Relaxed surfaces of C8O15S (R3)

Miller indices refer to the conventional cell with roughly a = 7.9 Å, c = 19.3 Å. A slab's termination, or an adsorbate's site, needn't be the most stable one. Unless it was free, the lattice is the bulk crystal's, which may come from another functional.

A (10-14) slab (24 C, 45 O and 3 S atoms), relaxed in r2SCAN+rVV10 with the first 32 atoms held:
72
Lattice="7.8537 0 0 0 11.2309 0 0 0 27.4755" pbc="T T F"
O 6.875 2.513 11.667
C 5.902 3.143 11.737
C 2.016 3.233 11.671
O 4.932 3.775 11.806
O 6.888 8.233 11.78
C 1.893 8.932 11.789
C 5.961 8.931 11.79
O 5.023 9.616 11.798
O 0 10.901 12.634
O 2.095 2.619 12.651
O 0 5.386 12.771
O 1.887 8.297 12.762
C 0 0.354 13.57
C 3.862 0.471 13.689
O 4.754 1.213 13.678
C 0 6.071 13.709
O 2.971 10.957 13.702
O 2.98 5.416 13.837
C 3.927 6.086 13.868
O 4.87 6.763 13.883
O 0 6.756 14.646
O 5.862 9.589 14.702
S 0 1.268 14.82
O 5.84 4.065 14.824
O 2.948 8.251 15.679
C 1.975 8.882 15.749
C 5.943 8.972 15.683
O 2.961 2.741 15.792
C 2.034 3.439 15.802
C 5.82 3.44 15.801
O 1.097 4.124 15.811
O 1.005 9.514 15.819
O 6.608 3.955 7.103
C 6.308 3.179 7.909
O 6.012 2.387 8.707
O 4.148 4.894 8.805
O 3.936 10.94 8.847
C 4.233 6.038 8.96
S 4.335 7.583 9.143
O 0.944 1.032 9.737
C 0.031 0.316 9.763
C 3.946 0.383 9.79
O 6.972 10.83 9.774
O 7.075 5.224 9.882
C 0.126 5.948 9.963
O 1.024 6.678 10.03
O 3.955 1.062 10.734
O 1.934 3.855 10.695
O 1.915 9.567 10.819
O 6.012 8.356 16.664
O 5.819 2.801 16.771
O 3.982 11.039 16.751
O 3.946 5.511 16.854
O 0.894 6.856 17.467
C 7.827 6.169 17.617
C 4.042 0.507 17.677
O 6.909 5.475 17.779
C 3.865 6.131 17.831
O 6.939 11.101 17.833
C 0.126 0.383 17.871
O 1.167 0.895 17.912
O 4.095 1.199 18.605
O 1.958 3.83 18.676
S 3.743 6.963 19.138
O 6.957 2.573 19.552
C 2.055 3.199 19.649
C 5.978 3.195 19.614
O 7.097 8.441 19.595
O 5.008 3.824 19.699
C 6.155 9.108 19.717
O 5.218 9.779 19.859
O 2.142 2.582 20.625

A (10-17) slab (40 C, 75 O and 5 S atoms), relaxed in r2SCAN+rVV10 with the first 49 atoms held:
120
Lattice="7.8537 0 0 -3.9269 17.1976 0 0 0 27.8" pbc="T T F"
O 1.935 0.716 11.234
O -2.04 10.833 11.667
O 2.948 16.385 11.872
S 3.927 3.518 12.028
O -0.947 7.781 12.04
C -1.911 17.085 12.044
C 3.927 8.448 12.068
O 3.927 13.396 12.149
C 1.975 16.982 12.087
C 0 8.426 12.226
O 4.932 0.382 12.303
O 0.943 9.081 12.399
O 1.913 6.237 12.685
O -1.832 16.259 12.854
O 3.927 8.895 13.139
O -0.956 13.201 13.202
C 3.927 13.842 13.219
O -0.966 4.723 13.317
C -0.065 13.928 13.362
C 1.893 5.401 13.489
C 5.961 5.4 13.489
O 0.827 14.652 13.525
O 0 1.724 13.617
O 5.023 6.065 13.658
O 1.935 11.637 13.855
O 1.887 4.557 14.287
O -0.979 10.108 14.493
S 3.927 14.439 14.649
O 2.98 1.505 14.661
C 0 2.172 14.688
C -1.951 10.705 14.708
C 2.016 10.808 14.664
C 3.927 2.149 14.846
O 0 7.119 14.77
O 4.932 11.303 14.923
O 4.87 2.804 15.019
O 1.913 17.158 15.305
O 2.095 9.982 15.474
O 0 2.619 15.76
O 2.971 6.924 15.822
C 0 7.566 15.84
O -0.966 15.644 15.937
C 3.862 7.651 15.983
O 4.754 8.375 16.145
C -1.893 16.321 16.109
C 1.893 16.322 16.109
O 0 12.645 16.237
O -2.83 16.986 16.278
O 5.862 5.36 16.475
O 3.262 3.295 6.748
O 0.362 8.126 7
C 4.2 3.888 7.087
O 5.841 1.438 7.386
O 5.138 4.489 7.415
C 0.339 9.161 7.513
O 2.951 0.035 8.089
O 3.221 8.46 8.063
C 5.893 0.598 8.183
C 2.001 0.683 8.239
S 0.298 10.573 8.179
O 1.041 1.323 8.378
C 4.007 9.261 8.362
O 0.031 14.236 8.471
O 4.788 10.071 8.644
O 5.952 7.226 8.865
O 2.027 16.944 8.973
O 2.905 5.583 9.29
O 3.005 13.985 9.403
O 3.937 2.432 9.546
C 0.008 14.713 9.525
C 3.913 14.698 9.514
C 2.002 6.258 9.566
C 6.018 6.301 9.559
O -3.03 15.413 9.61
O 1.094 6.928 9.838
O -1.966 12.546 10.101
O 6.09 5.376 10.26
O 6.892 2.223 10.613
C 3.932 2.898 10.606
O -0.014 15.191 10.586
C -0.074 2.967 10.691
O 0.812 3.712 10.769
O 2.861 10.908 10.796
C 1.926 11.581 10.925
C -2.006 11.69 10.882
O 3.927 7.99 11.002
O 0.984 12.251 11.046
O 1.888 15.475 16.904
O 2.949 3.746 17.003
C 1.989 4.349 17.247
C 5.94 4.483 17.232
S -0.017 8.099 17.299
C -0.006 13.123 17.295
O 2.989 12.47 17.41
O 1.04 4.963 17.509
C 3.928 13.146 17.501
O -2.99 13.827 17.591
O 3.909 0.913 17.702
O 6.015 3.615 17.998
O -2.064 10.991 17.962
O 6.915 0.606 18.435
O -0.011 13.597 18.354
C -0.033 1.33 18.508
O 3.003 9.603 18.47
O 0.871 2.05 18.603
C 2.008 10.168 18.669
C 3.908 1.398 18.756
O 3.64 6.364 18.775
C -2.031 10.169 18.784
O 1.014 10.725 18.885
O -2.098 16.248 19.181
C 2.805 6.82 19.443
O -1.996 9.356 19.609
O 2.835 14.679 19.7
C 1.864 15.302 19.838
C -2.017 15.33 19.891
O 0.902 15.927 20
O 1.972 7.268 20.115
S 3.906 2.047 20.169
O -1.944 14.425 20.611
